Relaxed structures: Pm-3m HfIr3(111) on R-3m NaScO2(0001)

2 cells of HfIr3(111) on 6 of NaScO2(0001), with [10-1] along [1-100]; the film is strained by −1.6% and −1.6% in the plane and +0.8% along its normal. The learned potential PET-MAD placed the film on the substrate, for up to three pairs of terminations. DFT then relaxed up to 6 Å on each side of the interface, with the rest of the substrate held and the rest of the film rigid, and the same atoms of each slab alone.

The interface (12 Hf, 36 Ir, 24 Na, 48 O and 24 Sc atoms), relaxed in r2SCAN+rVV10:
144
Lattice="-4.7325 -2.7323 0 4.7325 -8.1969 0 0 0 50.4" pbc="T T F"
Na -0.054 -7.321 7.669
Na -1.631 -4.588 7.669
Na -3.209 -1.856 7.669
O 1.537 -8.221 8.971
O -0.04 -5.489 8.971
O -1.618 -2.756 8.971
O -1.546 -8.179 9.068
O -3.123 -5.447 9.068
O -4.701 -2.714 9.068
Sc 1.6 -6.362 10.033
Sc 0.023 -3.63 10.033
Sc -1.555 -0.897 10.033
Sc -0.015 -9.115 10.157
Sc -1.593 -6.383 10.157
Sc -3.17 -3.65 10.157
O 0.02 -7.276 11.219
O 3.135 -7.298 11.194
O 1.558 -4.566 11.194
O -1.558 -4.544 11.219
O -3.135 -1.811 11.219
O -0.02 -1.834 11.194
Na 1.586 -8.194 12.744
Na 0.009 -5.462 12.744
Na -1.569 -2.729 12.744
Na 3.147 -5.47 12.763
Na 1.569 -2.738 12.763
Na -0.008 -0.005 12.763
O 0 -9.108 14.331
O -1.577 -6.375 14.331
O 1.577 -6.375 14.331
O -3.155 -3.643 14.331
O 0 -3.643 14.331
O -1.577 -0.911 14.331
Sc 0 -7.286 15.441
Sc 3.155 -7.286 15.441
Sc -1.577 -4.554 15.441
Sc 1.577 -4.554 15.441
Sc -3.155 -1.821 15.441
Sc 0 -1.821 15.441
O 1.578 -8.197 16.551
O 0 -5.465 16.551
O 3.155 -5.465 16.551
O -1.577 -2.732 16.551
O 1.577 -2.732 16.551
O 0 0 16.551
Na 0 -9.108 18.118
Na -1.577 -6.375 18.118
Na 1.577 -6.375 18.118
Na -3.155 -3.643 18.118
Na 0 -3.643 18.118
Na -1.577 -0.911 18.118
O 0 -7.286 19.685
O 3.155 -7.286 19.685
O -1.577 -4.554 19.685
O 1.577 -4.554 19.685
O -3.155 -1.821 19.685
O 0 -1.821 19.685
Sc 1.578 -8.197 20.795
Sc 0 -5.465 20.795
Sc 3.155 -5.465 20.795
Sc -1.577 -2.732 20.795
Sc 1.577 -2.732 20.795
Sc 0 0 20.795
O 0 -9.108 21.904
O -1.577 -6.375 21.904
O 1.577 -6.375 21.904
O -3.155 -3.643 21.904
O 0 -3.643 21.904
O -1.577 -0.911 21.904
Na -0.012 -7.291 23.486
Na 3.165 -7.284 23.469
Na -1.589 -4.558 23.49
Na 1.592 -4.544 23.474
Na -3.165 -1.831 23.49
Na 0.012 -1.813 23.477
O -1.555 -8.192 25.049
O 1.559 -8.21 25.017
O -0.016 -5.47 25.017
O -1.596 -2.744 25.026
O 0.015 -10.917 25.058
O -3.129 -5.445 25.058
Sc 3.161 -9.102 26.107
Sc 1.59 -6.373 26.088
Sc 0.015 -3.632 26.097
Sc -0.032 -9.126 26.209
Sc -1.59 -6.38 26.23
Sc -3.172 -3.655 26.237
O 1.556 -4.57 27.149
O 0.037 -7.258 27.239
O 3.102 -7.313 27.197
O -3.121 -1.801 27.246
O -0.034 -1.839 27.167
O -1.517 -4.527 27.284
Na 1.489 -8.221 28.612
Na 0.177 -5.426 28.608
Na -1.499 -2.66 28.624
Hf 3.225 -7.672 31.443
Ir 0.873 -9.074 31.491
Ir -1.563 -7.696 31.467
Ir 0.828 -6.318 31.493
Hf -1.585 -4.979 31.468
Ir -3.907 -3.586 31.478
Ir 0.79 -3.635 31.469
Ir -1.567 -2.221 31.521
Ir -0.765 -9.06 33.711
Ir 1.625 -7.692 33.704
Ir -0.767 -6.319 33.711
Ir -3.122 -4.958 33.718
Hf 1.607 -4.956 33.718
Ir -0.765 -3.609 33.709
Hf -3.129 -2.228 33.74
Ir -0.762 -0.845 33.715
Ir 0.028 -10.418 35.997
Ir 2.397 -9.051 35.999
Hf 0.031 -7.688 36.003
Ir -2.339 -6.323 35.993
Ir 2.394 -6.321 35.994
Ir 0.027 -4.958 35.995
Ir -2.337 -3.59 35.998
Hf 0.027 -2.225 36.006
Ir 0.814 -9.049 38.291
Ir -1.552 -7.683 38.292
Hf 3.18 -7.683 38.292
Ir 0.815 -6.316 38.291
Hf -1.553 -4.95 38.292
Ir -3.918 -3.583 38.291
Ir 0.814 -3.584 38.291
Ir -1.552 -2.218 38.292
Ir -0.762 -9.048 40.571
Ir 1.603 -7.683 40.571
Ir -0.761 -6.322 40.571
Ir -3.129 -4.95 40.571
Hf 1.6 -4.949 40.58
Ir -0.762 -3.583 40.571
Hf -3.133 -2.217 40.58
Ir -0.761 -0.857 40.571
Ir 0.034 -10.422 42.808
Ir 2.394 -9.058 42.805
Hf 0.031 -7.688 42.789
Ir -2.338 -6.325 42.805
Ir 2.391 -6.315 42.807
Ir 0.034 -4.957 42.808
Ir -2.342 -3.583 42.807
Hf 0.031 -2.224 42.789

The strained slab of Pm-3m HfIr3(111) alone (12 Hf and 36 Ir atoms), relaxed in r2SCAN+rVV10:
48
Lattice="-4.7325 -2.7323 0 4.7325 -8.1969 0 0 0 25.6" pbc="T T F"
Ir 0.837 -9.081 7.147
Ir -1.551 -7.7 7.147
Hf 3.196 -7.702 7.083
Ir 0.836 -6.321 7.148
Hf -1.537 -4.969 7.083
Ir -3.896 -3.589 7.148
Ir 0.837 -3.616 7.147
Ir -1.551 -2.235 7.147
Ir -0.759 -9.076 9.358
Ir 1.632 -7.696 9.359
Ir -0.758 -6.317 9.359
Ir -3.101 -4.964 9.359
Hf 1.615 -4.962 9.384
Ir -0.759 -3.612 9.358
Hf -3.117 -2.23 9.384
Ir -0.758 -0.852 9.359
Ir 0.034 -10.426 11.649
Ir 2.404 -9.057 11.649
Ir -2.329 -6.325 11.649
Ir 2.403 -6.327 11.649
Ir 0.034 -4.961 11.649
Ir -2.329 -3.595 11.649
Hf 0.037 -7.694 11.652
Hf 0.037 -2.229 11.652
Ir 0.822 -9.055 13.943
Ir -1.544 -7.689 13.943
Hf 3.189 -7.689 13.943
Ir 0.823 -6.321 13.942
Hf -1.544 -4.956 13.943
Ir -3.909 -3.589 13.942
Ir 0.822 -3.59 13.943
Ir -1.544 -2.224 13.943
Ir -0.753 -9.053 16.222
Ir 1.612 -7.688 16.223
Ir -0.753 -6.327 16.222
Ir -3.12 -4.956 16.223
Hf 1.608 -4.955 16.231
Ir -0.753 -3.589 16.222
Hf -3.124 -2.223 16.231
Ir -0.753 -0.862 16.222
Hf 0.04 -7.694 18.44
Hf 0.04 -2.229 18.44
Ir 0.043 -10.427 18.459
Ir 2.403 -9.063 18.456
Ir -2.329 -6.331 18.456
Ir 2.4 -6.321 18.459
Ir 0.043 -4.963 18.459
Ir -2.333 -3.589 18.459
